Relaxed surfaces of DyGaO3 (Pnma)

Miller indices refer to the conventional cell with roughly a = 5.5 Å, b = 7.5 Å, c = 5.3 Å. A slab's termination, or an adsorbate's site, needn't be the most stable one. Unless it was free, the lattice is the bulk crystal's, which may come from another functional.

A (121) slab (16 Dy, 16 Ga and 48 O atoms), relaxed in r2SCAN:
80
Lattice="7.6228 0 0 -0.4077 10.7117 0 0 0 25.6663" pbc="T T F"
O 7.19 8.987 7.794
O 3.754 1.749 7.85
O 7.486 3.498 7.893
O 3.925 7.08 7.959
O 2.012 5.075 8.229
Dy 1.956 2.817 8.572
Dy 5.607 2.759 8.718
Ga 0.183 5.094 8.834
Ga -0.215 10.454 8.827
Ga 3.998 0.179 8.864
O 5.968 0.516 8.908
Ga 3.747 5.48 8.936
Dy 5.797 7.796 8.914
Dy 2.093 7.941 8.909
O 1.847 10.14 8.865
O 5.714 5.232 9.174
O 0.219 6.853 9.603
O 4.156 9.108 9.842
O 0.753 1.403 9.851
O 3.595 3.702 9.853
O 3.165 6.482 10.45
O 0.529 4.204 10.511
O 7.16 9.545 10.525
O 3.792 0.944 10.62
O 5.943 2.613 10.927
Dy 1.885 0.042 11.341
Dy 5.829 0.117 11.256
O 5.724 7.324 11.379
Ga 0.226 2.563 11.491
Ga 4.043 2.632 11.516
Dy 6.185 5.123 11.522
Ga -0.036 7.915 11.479
Ga 3.842 7.972 11.463
O 1.865 8.522 11.471
Dy 2.199 5.03 11.798
O 2.13 2.607 12.069
O 4.299 4.339 12.443
O 7.538 0.93 12.501
O 0.471 6.307 12.491
O 4.335 9.449 12.639
O 7.303 3.754 13.028
O 4.507 1.561 13.165
O 3.544 6.896 13.176
O -0.284 8.864 13.224
O 1.885 10.596 13.597
Dy 1.816 8.173 13.868
Dy 5.453 8.08 14.145
O 2.151 4.681 14.195
Ga 0.173 5.231 14.203
Ga 4.051 5.288 14.188
Ga -0.028 10.571 14.15
Ga 3.789 10.64 14.176
Dy 2.538 2.449 14.325
O 5.914 5.879 14.288
Dy 6.217 2.374 14.41
O 5.695 10.59 14.739
O 0.631 1.547 15.047
O 4.478 3.658 15.142
O 0.85 6.721 15.217
O 3.486 8.999 15.155
O 3.67 1.088 15.816
O -0.141 4.095 15.824
O 0.42 9.501 15.813
O 3.797 6.35 16.063
O 5.925 7.971 16.493
Ga 0.268 7.723 16.73
O 6.078 1.975 16.758
Ga 0.425 2.313 16.802
Ga 4.23 2.749 16.839
O 2.168 3.063 16.802
Dy 1.922 5.262 16.758
Dy 5.841 5.407 16.752
Ga 3.832 8.109 16.832
Dy 6.031 10.444 16.948
Dy 2.059 10.386 17.095
O 2.003 8.128 17.438
O 0.09 6.123 17.707
O 0.669 0.743 17.816
O 4.152 9.705 17.773
O 4.449 4.216 17.872

A (100) slab (8 Dy, 8 Ga and 24 O atoms), relaxed in r2SCAN:
40
Lattice="5.244 0 0 0 7.5365 0 0 0 25.8166" pbc="T T F"
O 1.715 3.919 7.88
O 1.715 7.386 7.88
Dy 2.478 1.884 8.466
O 4.685 5.652 8.467
O 0.321 1.884 8.832
Ga 0.11 3.904 8.854
Ga 0.11 7.401 8.854
Dy 2.566 5.652 8.977
O 3.682 0.395 9.797
O 3.682 3.373 9.797
O 0.99 4.179 10.533
O 0.99 7.126 10.533
Dy 5.096 1.884 11.103
O 3.199 5.652 11.28
Ga 2.636 3.807 11.489
Ga 2.636 7.498 11.489
O 2.081 1.884 11.587
Dy 0.083 5.652 11.991
O 4.212 0.403 12.598
O 4.212 3.365 12.598
O 1.59 4.172 13.218
O 1.59 7.133 13.218
Dy 2.705 1.884 13.826
O 4.704 5.652 14.23
Ga 0.014 0.038 14.327
Ga 0.014 3.73 14.327
O 0.577 1.884 14.537
Dy 2.474 5.652 14.714
O 3.612 0.411 15.284
O 3.612 3.358 15.284
O 1.06 4.163 16.02
O 1.06 7.142 16.02
Dy 5.188 1.884 16.839
Ga 2.732 0.136 16.962
Ga 2.732 3.633 16.962
O 2.943 5.652 16.985
O 2.063 1.884 17.349
Dy 5.1 5.652 17.35
O 4.337 0.151 17.937
O 4.337 3.617 17.937

A (001) slab (8 Dy, 8 Ga and 24 O atoms), relaxed in r2SCAN:
40
Lattice="5.5324 0 0 0 7.5365 0 0 0 27.337" pbc="T T F"
O 4.774 3.478 8.725
O 4.546 7.418 8.757
O 2.492 5.325 8.939
Dy 0.266 5.462 9.147
Dy 0.163 1.642 9.619
Ga 3.148 3.684 9.587
Ga 2.975 7.189 9.653
O 2.398 1.969 9.813
O 1.204 7.165 10.356
O 0.765 4.298 10.86
O 3.486 4.003 11.419
O 3.611 7.146 11.418
O 5.082 1.808 11.677
Dy 2.087 5.628 12.16
Dy 2.806 1.847 12.266
Ga 5.205 3.808 12.319
Ga 5.177 7.525 12.475
O 5.472 5.698 12.958
O 1.372 0.412 13.303
O 1.313 3.234 13.325
O 4.079 0.52 13.939
O 4.138 3.342 13.961
O 2.705 5.593 14.306
Ga 2.411 3.766 14.789
Ga 2.438 7.482 14.945
Dy 0.04 1.907 14.998
Dy 4.854 5.662 15.105
O 2.316 1.946 15.588
O 0.844 4.145 15.846
O 0.72 7.287 15.845
O 3.531 6.992 16.404
O 3.97 4.125 16.908
O 5.164 1.784 17.452
Dy 2.93 2.111 17.645
Ga 0.209 4.102 17.612
Ga 0.382 0.07 17.677
Dy 3.032 5.828 18.117
O 5.258 5.965 18.325
O 2.007 0.276 18.539
O 1.78 3.872 18.507

A (120) slab (16 Dy, 16 Ga and 48 O atoms), relaxed in r2SCAN:
80
Lattice="5.244 0 0 0 13.3877 0 0 0 27.4505" pbc="T T F"
O 3.355 12.144 7.684
O 1.55 5.739 7.907
Dy 2.648 10.169 8.173
O 4.709 3.601 8.321
O 3.951 8.253 8.262
O 0.53 10.392 8.436
Ga 2.689 0.231 8.473
Dy 2.615 3.839 8.546
Ga 2.693 6.983 8.546
O 1.715 1.769 8.703
O 4.226 0.804 9.371
Ga 0.013 2.407 9.626
O 1.501 8.02 9.566
Ga 5.162 9.121 9.74
Dy 5.081 12.123 9.672
O 3.324 5.692 9.786
Dy 0.236 5.952 9.849
O 1.957 12.688 9.996
O 3.572 10.326 10.126
O 1.148 4.049 10.43
O 3.675 3.134 10.825
O 4.608 7.88 11.148
O 0.975 10.303 11.157
Dy 2.742 1.128 11.275
O 0.574 1.556 11.436
Ga 2.679 4.734 11.422
Ga 2.556 11.452 11.466
Dy 2.468 8.414 11.646
O 4.198 12.536 11.697
O 1.573 6.352 11.948
O 4.207 5.4 12.402
Dy 5.176 3.354 12.672
O 1.612 12.614 12.708
Ga 0.03 0.325 12.923
Ga 5.195 7.011 12.866
O 3.145 10.202 12.866
O 2.076 3.818 13.059
Dy 0.054 10.678 13.175
O 3.708 1.466 13.257
O 0.965 8.621 13.575
O 3.587 7.713 13.876
O 1.086 1.48 14.193
Dy 2.676 5.656 14.276
O 4.698 12.515 14.391
Ga 2.652 2.621 14.528
O 0.523 6.131 14.584
Ga 2.573 9.323 14.584
O 4.234 3.72 14.743
Dy 2.554 12.979 14.778
O 1.585 10.934 15.048
O 4.195 9.982 15.502
O 1.576 3.797 15.753
Dy 5.09 7.92 15.805
O 3.196 1.39 16.014
Ga 5.178 4.881 15.985
Ga 0.057 11.6 16.028
Dy 0.12 1.818 16.176
O 3.597 6.031 16.294
O 1.986 8.454 16.302
O 1.053 13.199 16.626
O 3.77 12.285 17.02
O 0.95 6.008 17.324
O 4.579 3.646 17.454
Dy 2.858 10.382 17.601
Ga 2.54 7.213 17.711
O 0.702 10.641 17.664
Ga 2.635 0.539 17.825
Dy 2.459 4.211 17.779
O 4.123 8.313 17.884
O 1.604 2.142 18.079
O 4.337 1.177 18.748
Ga 0.071 9.351 18.905
Dy 5.237 12.495 18.904
Ga 0.067 2.715 18.977
O 3.152 5.941 19.014
O 2.087 12.733 19.129
O 1.329 8.081 19.188
Dy 0.026 6.165 19.278
O 4.172 10.595 19.543
O 0.733 4.189 19.767
